Relaxed structures from a DFT study of an O vacancy in amorphous InGaZnO4

They can include metastable forms and reference structures, such as a clean host or a free molecule. Learned potentials proposed many of the starting structures, and made any amorphous part.

A periodic cell (Ga24In24O95Zn24, charge +2), relaxed in r2SCAN:
167
Lattice="12.8387 0 0 0 12.8387 0 0 0 12.8387" pbc="T T T"
Ga 5.305 2.98 0.075
O 12.667 9.471 0.226
In 6.614 12.332 0.214
In 12.74 12.681 0.223
O 3.561 3.703 0.328
O 2.308 6.198 0.254
O 7.062 10.056 0.428
O 9.794 6.598 0.472
In 8.511 8.321 0.512
Zn 3.071 10.672 0.493
O 5.451 1.238 0.554
O 9.954 9.809 0.561
Zn 11.225 2.713 0.742
In 0.742 7.65 0.66
O 6.582 4.154 0.762
In 1.582 2.55 0.861
Zn 9.425 11.647 0.918
O 4.828 6.509 0.985
O 2.705 8.7 1.021
O 4.794 11.455 1.343
O 1.545 11.723 1.346
Zn 8.328 3.501 1.379
O 12.606 1.669 1.61
Ga 3.377 5.198 1.634
O 11.237 12.04 1.607
Zn 11.629 10.1 1.745
Zn 4.228 0.392 1.768
O 7.91 12.345 1.93
O 10.313 4.064 2.044
Zn 10.722 6.031 2.077
O 2.672 1.312 2.346
O 1.765 4.072 2.311
O 12.617 6.688 2.285
In 6.161 10.079 2.356
Zn 6.072 6.992 2.506
O 7.639 8.374 2.465
O 7.491 2.375 2.727
Ga 3.064 8.223 2.798
Ga 1.822 12.513 2.978
Zn 11.726 0.506 3.056
O 4.347 4.372 3.122
O 2.79 6.41 3.108
O 4.858 8.532 3.131
Ga 8.277 0.802 3.208
O 6.977 5.567 3.42
Zn 9.3 8.579 3.545
O 11.217 9.355 3.503
O 10.087 1.469 3.6
O 1.633 8.993 3.598
Ga 10.5 3.307 3.713
In 0.695 5.308 3.71
O 9.848 6.75 3.652
In 2.848 2.908 3.788
In 6.189 3.635 3.799
Zn 12.735 8.135 3.769
O 0.438 0.056 4.087
O 3.14 11.797 4.06
O 12.216 3.695 4.279
Ga 8.515 5.791 4.386
O 6.211 10.548 4.362
O 4.379 1.877 4.632
Ga 3.695 5.582 4.686
O 9.23 4.122 4.788
O 8.211 12.677 4.765
Zn 2.15 10.296 4.885
O 2.196 4.487 5.077
O 12.751 6.727 5.088
Zn 5.114 9.078 5.151
Zn 4.173 0.001 5.302
O 8.977 9.589 5.253
Ga 7.687 11.008 5.315
In 11.126 10.038 5.536
O 6.916 2.823 5.551
O 4.101 7.2 5.566
O 11.032 12.069 5.623
Zn 9.779 0.601 5.745
O 5.054 4.695 5.715
O 0.508 10.281 5.968
O 8.008 6.418 6.057
Ga 8.557 3.102 6.247
O 3.575 9.836 6.214
In 0.186 12.377 6.185
In 12.438 3.245 6.283
O 10.519 2.465 6.441
In 5.068 2.589 6.558
Zn 8.204 8.405 6.611
In 5.896 6.349 6.686
O 6.259 8.485 6.705
O 5.389 0.456 6.766
O 0.467 1.489 6.826
Ga 12.429 6.934 6.856
O 2.51 12.561 6.858
O 8.486 1.305 7.147
O 11.479 8.711 7.119
O 7.399 11.128 7.133
In 3.026 8.023 7.282
Ga 7.069 0.111 7.433
O 3.083 2.644 7.438
O 0.394 4.762 7.384
Zn 9.316 5.931 7.542
Ga 3.245 11.067 7.611
O 1.029 7.727 7.723
Ga 1.998 1.238 7.816
O 8.643 4.128 7.822
Ga 0.317 9.637 7.933
In 2.301 4.502 8.037
O 3.64 6.025 8.027
O 11.193 6.087 7.961
Zn 5.968 9.701 8.239
O 12.436 11.402 8.152
O 8.939 7.748 8.288
In 10.019 2.193 8.497
O 5.593 3.02 8.54
O 2.091 9.981 8.545
O 6.348 6.136 8.825
O 4.62 11.05 8.799
O 4.389 8.39 8.934
Zn 10.53 8.7 8.98
O 11.896 3.091 9.161
Ga 12.061 4.951 9.183
O 7.171 0.09 9.278
In 7.167 3.994 9.418
Ga 4.65 6.654 9.445
O 1.384 0.841 9.514
O 10.386 0.436 9.556
Ga 11.446 11.785 9.608
O 12.456 8.934 9.718
O 0.914 5.677 9.812
Zn 5.36 12.511 9.821
Ga 4.394 2.735 9.917
O 2.799 3.652 9.946
O 7.091 9.415 9.945
O 10.058 10.508 9.859
O 8.768 2.705 10.116
In 7.932 7.401 10.075
In 8.148 11.323 10.121
Zn 3.384 9.672 10.171
Ga 0.634 7.473 10.252
O 4.07 0.966 10.368
O 10.788 5.208 10.607
In 0.178 2.172 10.697
Ga 2.491 0.143 10.874
O 7.839 5.363 10.914
O 9.836 8.073 10.975
O 5.593 3.5 11.138
O 2.015 8.324 11.148
O 4.264 6.225 11.178
O 6.098 11.438 11.274
O 12.242 11.451 11.295
In 9.558 1.211 11.387
Zn 9.372 4.175 11.351
Zn 0.861 10.082 11.399
O 2.554 11.207 11.375
In 2.185 4.874 11.49
Ga 10.76 6.658 11.733
Ga 6.17 9.551 11.668
Zn 10.951 9.749 11.678
O 12.542 6.96 11.843
O 4.424 9.138 11.863
O 11.561 1.373 11.977
O 6.961 7.676 12.008
O 8.615 12.352 12.032
O 0.629 3.64 12.134
O 1.529 1.012 12.181
In 6.136 5.685 12.252
Ga 3.603 7.592 12.505
O 9.411 2.837 12.764

A periodic cell (Ga24In24O95Zn24, charge +2), relaxed in HSE06:
167
Lattice="12.8387 0 0 0 12.8387 0 0 0 12.8387" pbc="T T T"
Ga 5.315 2.982 0.079
O 2.32 6.193 0.235
In 6.614 12.33 0.22
In 12.742 12.692 0.231
O 3.573 3.691 0.349
O 12.68 9.463 0.257
O 7.05 10.056 0.432
O 9.791 6.604 0.47
In 8.517 8.324 0.497
Zn 3.065 10.683 0.522
O 5.47 1.241 0.562
O 9.943 9.819 0.566
Zn 11.238 2.73 0.737
O 6.593 4.167 0.737
In 0.76 7.647 0.663
In 1.596 2.551 0.862
Zn 9.428 11.664 0.903
O 4.838 6.497 0.978
O 2.723 8.686 1.029
Zn 8.338 3.504 1.353
O 4.799 11.454 1.355
O 1.535 11.738 1.361
O 12.62 1.68 1.602
Ga 3.39 5.185 1.631
O 11.241 12.051 1.597
Zn 11.621 10.112 1.75
Zn 4.245 0.401 1.776
O 7.923 12.387 1.903
O 10.329 4.061 2.051
Zn 10.729 6.034 2.068
O 1.779 4.064 2.313
O 12.644 6.67 2.277
In 6.148 10.054 2.345
O 2.681 1.315 2.354
O 7.645 8.368 2.437
Zn 6.088 6.985 2.5
O 7.503 2.4 2.727
Ga 3.075 8.203 2.804
Zn 11.731 0.522 3.043
Ga 1.815 12.53 2.99
O 4.371 4.362 3.129
O 2.818 6.392 3.104
O 4.864 8.521 3.132
Ga 8.282 0.822 3.195
O 6.983 5.569 3.442
Zn 9.296 8.569 3.544
O 11.227 9.349 3.507
O 10.091 1.482 3.603
O 9.844 6.744 3.643
O 1.652 8.969 3.609
Ga 10.502 3.317 3.721
In 0.705 5.293 3.71
In 2.872 2.917 3.778
In 6.211 3.648 3.811
Zn 12.746 8.119 3.754
O 0.426 0.058 4.092
O 3.118 11.805 4.075
O 12.217 3.695 4.293
O 6.227 10.528 4.336
Ga 8.526 5.789 4.395
O 4.358 1.881 4.66
Ga 3.71 5.571 4.69
O 8.212 12.681 4.736
O 9.234 4.12 4.799
Zn 2.139 10.291 4.889
O 2.208 4.482 5.063
O 12.742 6.704 5.068
Zn 5.119 9.085 5.161
O 8.975 9.594 5.238
Zn 4.134 0.018 5.335
Ga 7.689 11.013 5.289
In 11.116 10.058 5.51
O 6.918 2.834 5.554
O 4.117 7.186 5.57
O 11.024 12.071 5.643
Zn 9.769 0.604 5.731
O 5.061 4.699 5.734
O 0.491 10.301 5.967
O 8.018 6.431 6.055
O 3.558 9.816 6.225
In 0.171 12.376 6.188
Ga 8.558 3.103 6.258
In 12.44 3.22 6.279
O 10.521 2.469 6.461
In 5.082 2.583 6.565
Zn 8.211 8.415 6.619
In 5.916 6.354 6.678
O 6.265 8.482 6.71
O 5.405 0.468 6.768
O 0.473 1.47 6.828
Ga 12.377 7.018 6.806
O 2.516 12.545 6.88
O 8.488 1.304 7.143
O 11.435 8.728 7.078
O 7.41 11.133 7.099
In 3.017 7.992 7.259
Ga 7.077 0.099 7.425
O 3.104 2.608 7.46
O 0.424 4.628 7.463
Zn 9.328 5.926 7.54
O 1.015 7.772 7.624
Ga 3.229 11.039 7.626
Ga 1.996 1.22 7.825
O 8.625 4.133 7.822
O 11.223 6.038 7.867
Ga 0.313 9.642 7.929
In 2.34 4.458 8.034
O 3.602 6.022 8.035
O 12.419 11.395 8.159
O 8.944 7.736 8.304
Zn 5.942 9.675 8.254
In 10.017 2.177 8.499
O 5.586 3.036 8.546
O 2.066 9.995 8.575
O 6.33 6.147 8.807
O 4.614 11.04 8.795
O 4.352 8.378 8.914
Zn 10.508 8.725 8.98
Ga 12.083 4.947 9.142
O 11.842 3.092 9.232
O 7.167 0.06 9.265
In 7.163 3.993 9.406
Ga 4.636 6.65 9.431
O 1.388 0.861 9.532
O 10.404 0.446 9.573
Ga 11.437 11.779 9.616
O 12.412 8.89 9.67
O 0.895 5.713 9.827
Zn 5.354 12.495 9.822
Ga 4.399 2.733 9.928
O 10.036 10.524 9.864
O 2.823 3.678 9.959
O 7.085 9.414 9.954
O 8.76 2.697 10.101
In 7.928 7.407 10.079
In 8.133 11.325 10.142
Zn 3.353 9.647 10.178
Ga 0.592 7.485 10.298
O 4.07 0.966 10.374
O 10.777 5.27 10.552
In 0.16 2.162 10.709
Ga 2.492 0.154 10.889
O 7.826 5.368 10.881
O 9.808 8.095 11.006
O 5.598 3.488 11.144
O 4.286 6.234 11.172
O 1.969 8.352 11.165
Zn 9.393 4.188 11.287
O 6.108 11.437 11.286
O 12.234 11.435 11.304
In 9.564 1.228 11.387
O 2.563 11.224 11.402
In 2.154 4.886 11.475
Zn 0.877 10.103 11.457
Ga 10.743 6.673 11.73
Ga 6.164 9.548 11.672
Zn 10.944 9.76 11.688
O 4.426 9.11 11.845
O 12.518 6.97 11.878
O 11.56 1.357 11.988
O 6.969 7.671 12.01
O 8.61 12.38 12.021
O 0.644 3.625 12.131
O 1.525 1.013 12.191
In 6.141 5.682 12.229
Ga 3.638 7.574 12.53
O 9.439 2.874 12.732

A periodic cell (Ga24In24O95Zn24, charge +2), relaxed in r2SCAN:
167
Lattice="12.8387 0 0 0 12.8387 0 0 0 12.8387" pbc="T T T"
O 3.635 3.257 0.011
O 2.349 6.143 0.189
O 12.634 9.431 0.169
In 12.665 12.663 0.198
In 6.533 12.303 0.32
O 7.092 10.058 0.426
O 6.698 3.934 0.5
O 9.884 6.641 0.457
In 8.513 8.292 0.492
O 9.939 9.801 0.549
Zn 3.057 10.637 0.476
Zn 11.388 2.832 0.603
In 0.77 7.695 0.682
In 1.626 2.427 0.845
Ga 5.278 2.866 0.924
Zn 9.378 11.632 0.921
O 4.918 6.303 0.957
O 2.72 8.625 0.954
O 5.414 1.072 1.079
O 1.493 11.7 1.313
Zn 8.42 3.54 1.389
O 4.76 11.253 1.391
Ga 3.432 5.221 1.531
O 12.606 1.613 1.6
O 11.198 12.004 1.605
Zn 11.61 10.075 1.722
O 7.897 12.296 1.991
O 1.893 4.089 2.126
O 10.402 4.083 2.051
Zn 10.765 6.044 2.069
Zn 4.238 0.054 2.266
O 12.683 6.689 2.288
O 2.642 1.274 2.379
Zn 6.149 6.885 2.428
In 6.202 9.964 2.356
O 4.58 3.795 2.468
O 7.702 8.325 2.46
O 7.522 2.402 2.706
Ga 3.133 8.207 2.751
Ga 1.708 12.521 2.939
Zn 11.676 0.493 3.02
O 2.935 6.358 3.008
O 7.285 5.465 3.087
O 4.932 8.395 3.106
Ga 8.239 0.804 3.216
O 1.709 9.047 3.509
O 11.273 9.347 3.518
O 10.067 1.449 3.627
In 0.709 5.224 3.598
Zn 9.344 8.567 3.551
In 2.969 2.918 3.671
Ga 10.544 3.273 3.693
O 9.985 6.768 3.69
In 6.27 3.763 3.78
Zn 12.819 8.158 3.805
O 3.193 11.91 3.94
O 0.361 12.835 4.085
O 12.254 3.675 4.292
Ga 8.623 5.773 4.313
O 6.186 10.48 4.348
O 4.313 1.915 4.784
O 9.291 4.101 4.778
Ga 3.497 5.874 4.776
O 8.148 12.685 4.796
O 2.281 4.479 4.876
Zn 2.224 10.303 4.864
O 5.144 5.151 5.092
O 0.173 6.712 5.056
Zn 5.087 9.006 5.163
O 8.943 9.579 5.25
Ga 7.644 10.989 5.293
Zn 4.071 0.055 5.403
O 6.9 2.891 5.503
O 3.581 7.522 5.492
In 11.095 10.069 5.532
Zn 9.749 0.631 5.726
O 10.999 12.091 5.688
O 0.549 10.35 5.942
O 8.053 6.365 5.976
Ga 8.542 3.141 6.233
O 3.665 10.048 6.207
In 0.159 12.443 6.195
In 12.433 3.261 6.335
O 10.54 2.431 6.454
In 5.096 2.601 6.621
Zn 8.121 8.351 6.58
O 6.172 8.316 6.673
O 0.57 1.55 6.787
In 6.03 6.075 6.785
Ga 12.832 6.492 6.831
O 2.544 12.644 6.842
O 5.365 0.521 6.871
O 8.427 1.342 7.128
O 7.267 11.093 7.114
O 0.724 4.753 7.174
O 11.462 8.955 7.225
In 2.999 8.194 7.345
Ga 7.058 0.095 7.441
Zn 9.38 5.96 7.452
Ga 3.25 11.162 7.641
O 3.206 2.712 7.696
O 5.788 4.155 7.74
O 11.292 5.895 7.712
Ga 2.061 1.312 7.831
O 8.754 4.139 7.816
O 1.001 7.676 7.863
Ga 0.232 9.78 7.881
O 3.621 6.135 8.059
O 8.982 7.733 8.239
Zn 5.962 9.738 8.207
O 12.481 11.564 8.198
In 2.408 4.515 8.374
O 2.058 9.979 8.443
In 9.937 2.236 8.498
O 6.441 6.434 8.895
O 4.4 8.555 8.918
Zn 10.483 8.827 8.932
O 4.545 11.194 8.913
O 11.92 3.112 9.084
Ga 11.857 4.951 9.198
O 7.121 0.134 9.282
In 7.078 4.067 9.338
Ga 4.718 6.811 9.41
O 10.289 0.477 9.541
O 1.428 0.825 9.495
Ga 11.383 11.857 9.606
O 0.712 5.705 9.662
O 12.497 9.052 9.773
O 9.996 10.577 9.848
Ga 0.766 7.584 9.854
O 7.089 9.482 9.947
Zn 5.321 12.68 9.928
O 8.665 2.733 10.114
In 7.963 7.452 10.071
Zn 3.457 9.822 10.178
In 8.085 11.393 10.197
O 2.324 3.663 10.345
O 10.733 5.235 10.62
O 4.037 1.079 10.681
In 0.171 2.139 10.656
O 5.494 3.807 10.722
Ga 2.471 0.118 10.896
O 7.85 5.402 10.861
O 9.943 8.09 10.915
Ga 3.939 2.931 10.995
O 2.06 8.248 11.002
O 4.354 6.382 11.122
Zn 0.771 10.056 11.299
O 6.059 11.492 11.326
O 12.163 11.455 11.288
In 9.506 1.265 11.407
Zn 9.262 4.208 11.364
O 2.46 11.177 11.362
In 1.278 5.102 11.619
Zn 10.891 9.802 11.649
Ga 10.849 6.702 11.731
Ga 6.177 9.546 11.684
O 11.536 1.303 11.892
O 12.682 6.767 11.88
O 4.406 9.216 11.874
O 6.974 7.687 12
O 1.445 1.01 12.132
In 6.074 5.516 12.101
O 8.56 12.414 12.082
Ga 3.521 7.611 12.278
O 0.219 3.527 12.358
O 9.519 2.905 12.754

A periodic cell (Ga24In24O95Zn24, charge +2), relaxed in HSE06:
167
Lattice="12.8387 0 0 0 12.8387 0 0 0 12.8387" pbc="T T T"
O 3.646 3.235 0.017
O 2.368 6.137 0.167
O 12.637 9.409 0.179
In 12.667 12.663 0.199
In 6.533 12.294 0.333
O 7.076 10.062 0.438
O 6.697 3.913 0.483
O 9.868 6.657 0.463
In 8.51 8.299 0.497
Zn 3.038 10.64 0.481
Zn 11.394 2.836 0.602
O 9.927 9.806 0.554
In 0.766 7.677 0.695
In 1.628 2.425 0.842
Ga 5.284 2.853 0.929
O 2.711 8.611 0.941
Zn 9.385 11.645 0.907
O 4.948 6.259 0.963
O 5.427 1.06 1.089
O 1.489 11.718 1.323
Zn 8.417 3.515 1.374
O 4.752 11.244 1.395
Ga 3.442 5.219 1.516
O 12.616 1.614 1.593
O 11.207 12.002 1.596
Zn 11.604 10.073 1.723
O 7.915 12.328 1.97
O 1.907 4.087 2.114
O 10.412 4.074 2.057
Zn 10.762 6.041 2.063
Zn 4.234 0.048 2.265
O 12.697 6.673 2.301
In 6.181 9.942 2.347
O 2.643 1.287 2.381
Zn 6.159 6.873 2.426
O 7.699 8.325 2.449
O 4.598 3.78 2.473
O 7.53 2.409 2.72
Ga 3.133 8.194 2.736
Ga 1.701 12.547 2.943
Zn 11.677 0.498 3.005
O 2.958 6.351 2.995
O 7.288 5.462 3.115
O 4.927 8.388 3.094
Ga 8.246 0.809 3.213
O 1.722 9.03 3.513
O 11.285 9.34 3.532
O 10.072 1.454 3.632
In 0.714 5.205 3.594
Zn 9.337 8.558 3.561
In 2.988 2.928 3.657
Ga 10.545 3.275 3.7
O 9.977 6.762 3.683
In 6.277 3.769 3.785
Zn 12.829 8.137 3.815
O 3.179 11.934 3.945
O 0.353 0.007 4.087
O 12.254 3.675 4.302
Ga 8.635 5.761 4.323
O 6.201 10.461 4.326
O 4.286 1.936 4.815
O 9.297 4.092 4.793
O 2.294 4.483 4.848
Ga 3.51 5.874 4.764
O 8.153 12.68 4.781
Zn 2.22 10.311 4.855
O 5.156 5.165 5.097
O 0.176 6.676 5.053
Zn 5.092 9.002 5.162
O 8.945 9.584 5.25
Ga 7.641 10.989 5.279
Zn 4.043 0.084 5.424
O 6.893 2.911 5.51
O 3.583 7.514 5.49
In 11.089 10.082 5.523
Zn 9.748 0.632 5.724
O 10.997 12.091 5.705
O 0.547 10.383 5.941
O 8.072 6.363 5.982
Ga 8.533 3.143 6.244
O 3.659 10.042 6.204
In 0.145 12.456 6.192
In 12.438 3.243 6.33
O 10.549 2.433 6.477
In 5.097 2.611 6.63
Zn 8.131 8.349 6.589
O 6.182 8.306 6.665
O 0.58 1.545 6.786
In 6.061 6.071 6.779
Ga 0.022 6.435 6.821
O 5.375 0.547 6.876
O 2.551 12.643 6.869
O 8.428 1.344 7.122
O 7.252 11.101 7.091
O 0.739 4.71 7.187
O 11.455 9.009 7.228
In 3.005 8.186 7.329
Ga 7.058 0.095 7.438
Zn 9.395 5.956 7.46
Ga 3.239 11.144 7.639
O 3.21 2.709 7.712
O 5.8 4.163 7.737
O 11.311 5.873 7.698
Ga 2.061 1.313 7.842
O 8.747 4.136 7.822
O 1.016 7.65 7.82
Ga 0.219 9.823 7.87
O 3.596 6.134 8.086
Zn 5.959 9.735 8.205
O 12.486 11.595 8.215
O 8.989 7.728 8.254
In 2.419 4.503 8.387
O 2.045 9.957 8.424
In 9.933 2.24 8.5
O 6.442 6.451 8.88
O 4.388 8.554 8.898
Zn 10.483 8.842 8.935
O 4.526 11.193 8.914
O 11.901 3.122 9.126
Ga 11.844 4.959 9.212
O 7.119 0.108 9.274
In 7.069 4.069 9.341
Ga 4.723 6.816 9.397
O 1.424 0.858 9.511
O 10.311 0.505 9.552
Ga 11.375 11.864 9.616
O 0.681 5.73 9.678
Ga 0.808 7.602 9.761
O 12.511 9.043 9.753
O 9.982 10.597 9.85
Zn 5.319 12.674 9.935
O 7.085 9.49 9.95
O 8.656 2.73 10.106
In 7.96 7.458 10.074
Zn 3.462 9.833 10.172
In 8.074 11.392 10.214
O 2.342 3.706 10.355
O 10.703 5.268 10.608
O 4.025 1.079 10.68
In 0.146 2.129 10.669
O 5.487 3.808 10.713
Ga 2.459 0.124 10.902
O 7.824 5.408 10.854
O 9.949 8.099 10.92
Ga 3.935 2.933 11
O 2.049 8.227 10.978
O 4.39 6.41 11.119
Zn 9.251 4.215 11.342
Zn 0.753 10.038 11.297
O 12.15 11.448 11.297
O 6.067 11.495 11.341
In 9.508 1.275 11.403
O 2.441 11.179 11.356
In 1.252 5.112 11.621
Ga 10.842 6.711 11.744
Ga 6.174 9.543 11.689
Zn 10.877 9.808 11.656
O 11.53 1.291 11.903
O 4.401 9.214 11.859
O 12.655 6.699 11.978
O 6.995 7.707 11.996
O 1.436 1.007 12.139
In 6.067 5.5 12.098
O 8.56 12.431 12.069
Ga 3.492 7.617 12.237
O 0.234 3.513 12.346
O 9.528 2.915 12.736

A periodic cell (Ga24In24O95Zn24, charge +2), relaxed in r2SCAN:
167
Lattice="12.8387 0 0 0 12.8387 0 0 0 12.8387" pbc="T T T"
O 9.449 2.969 0.036
O 2.438 6.123 0.144
O 12.602 9.385 0.182
In 12.631 12.694 0.21
O 6.674 3.884 0.25
In 6.552 12.313 0.347
O 9.776 6.638 0.507
O 7.063 10.072 0.528
Zn 3.016 10.634 0.497
Zn 11.382 2.888 0.649
O 9.926 9.806 0.628
Ga 5.207 2.889 0.735
In 0.784 7.668 0.72
In 8.484 8.333 0.715
In 1.625 2.456 0.783
O 2.721 8.618 0.982
Zn 9.396 11.652 0.966
O 5.473 1.121 1.071
O 4.954 6.472 1.176
O 1.475 11.69 1.308
O 4.748 11.294 1.35
Zn 8.338 3.697 1.522
O 12.612 1.631 1.61
Ga 3.427 5.356 1.625
O 11.212 12.002 1.64
Zn 11.641 10.073 1.762
Zn 10.84 6.058 2.042
O 7.922 12.332 2.022
O 1.892 4.116 2.061
O 10.502 4.105 2.118
Zn 4.276 0.116 2.241
O 4.566 3.88 2.232
O 2.642 1.286 2.32
O 12.709 6.709 2.355
In 6.094 10.001 2.425
O 7.594 8.346 2.656
O 7.5 5.249 2.842
Zn 6.065 6.818 2.82
Ga 3.067 8.214 2.812
O 7.559 2.444 2.863
Ga 1.748 12.516 2.922
Zn 11.736 0.498 3.042
O 2.849 6.389 3.117
Ga 8.295 0.824 3.233
O 4.822 8.544 3.272
In 3.039 2.928 3.527
O 1.649 9.09 3.539
In 0.742 5.204 3.63
Zn 9.345 8.542 3.631
O 11.255 9.349 3.559
O 10.123 1.445 3.655
Ga 10.596 3.266 3.744
O 10.006 6.757 3.659
In 6.189 3.761 3.782
O 3.285 11.94 3.839
Zn 12.793 8.133 3.869
O 0.403 12.756 4.094
Ga 8.677 5.687 4.213
O 12.255 3.69 4.421
O 5.391 5.761 4.424
O 6.084 10.764 4.402
O 4.74 2.299 4.458
O 9.252 4.019 4.814
O 2.33 4.379 4.803
O 8.189 12.738 4.839
Zn 2.166 10.332 4.886
Ga 3.576 5.754 5
O 0.16 6.663 5.08
Zn 5.016 8.945 5.229
Zn 4.655 12.084 5.239
O 8.912 9.62 5.263
Ga 7.666 11.039 5.307
In 11.08 10.106 5.554
Zn 9.783 0.717 5.741
O 3.534 7.476 5.671
O 10.987 12.128 5.738
O 8.135 6.389 5.867
O 6.674 3.698 5.965
O 0.503 10.306 5.972
O 3.78 10.308 6.059
In 0.161 12.429 6.225
Ga 8.45 3.228 6.314
In 4.877 2.602 6.5
In 12.358 3.305 6.489
In 6.091 6.023 6.501
O 5.377 0.502 6.581
O 10.457 2.451 6.567
O 6.219 8.316 6.621
Zn 8.155 8.347 6.578
O 4.266 4.823 6.669
Ga 0.015 6.365 6.84
O 0.456 1.552 6.86
O 2.329 12.533 6.925
O 8.246 1.478 7.093
O 7.244 11.125 7.119
O 0.848 4.717 7.188
O 11.348 8.995 7.264
Ga 6.98 0.126 7.414
Zn 9.367 5.959 7.419
In 2.97 8.063 7.515
O 11.265 5.663 7.594
Ga 3.217 11.141 7.635
O 3.209 2.463 7.727
O 0.874 7.698 7.793
Ga 1.932 1.202 7.886
O 8.636 4.192 7.93
Ga 0.186 9.738 7.886
In 2.678 4.432 8.163
Zn 6.003 9.703 8.213
O 12.459 11.527 8.247
O 8.941 7.684 8.27
O 2.108 9.852 8.393
In 9.829 2.213 8.576
O 6.306 6.078 8.646
O 3.048 6.333 8.823
O 4.547 8.474 8.927
O 4.543 11.135 8.882
Zn 10.474 8.831 8.984
O 11.78 3.123 9.139
O 7.046 0.138 9.247
Ga 11.684 4.962 9.277
In 7.039 4.107 9.396
O 1.277 0.755 9.543
Ga 4.744 6.686 9.453
O 10.14 0.425 9.593
O 5.094 3.574 9.649
Ga 11.35 11.861 9.64
Ga 0.864 7.563 9.73
O 0.423 5.781 9.762
O 12.563 9.035 9.779
O 9.974 10.565 9.889
Zn 5.28 12.613 9.94
O 7.122 9.458 9.978
In 8.028 7.468 10.141
O 8.574 2.75 10.206
O 2.165 3.605 10.195
Zn 3.511 9.778 10.17
In 8.101 11.45 10.187
O 3.927 0.944 10.586
O 10.497 5.307 10.624
In 0.163 2.197 10.65
Ga 3.819 2.816 10.71
Ga 2.36 0.033 10.9
O 7.696 5.462 10.902
O 10.01 8.095 10.917
O 2.046 8.168 11.036
O 4.606 6.409 11.245
Zn 0.716 10.011 11.31
O 2.414 11.09 11.341
O 6.11 11.484 11.334
O 12.11 11.455 11.332
In 9.475 1.319 11.514
Zn 9.123 4.246 11.483
In 1.29 5.11 11.562
Ga 6.207 9.571 11.729
Zn 10.854 9.805 11.714
Ga 10.825 6.693 11.814
O 11.502 1.36 11.906
O 4.428 9.212 11.869
O 1.407 0.981 12.143
O 7.084 7.771 12.084
O 8.556 12.427 12.12
O 12.585 6.53 12.205
O 0.222 3.539 12.349
Ga 3.52 7.614 12.26
In 6.212 5.809 12.446
O 3.657 3.138 12.554
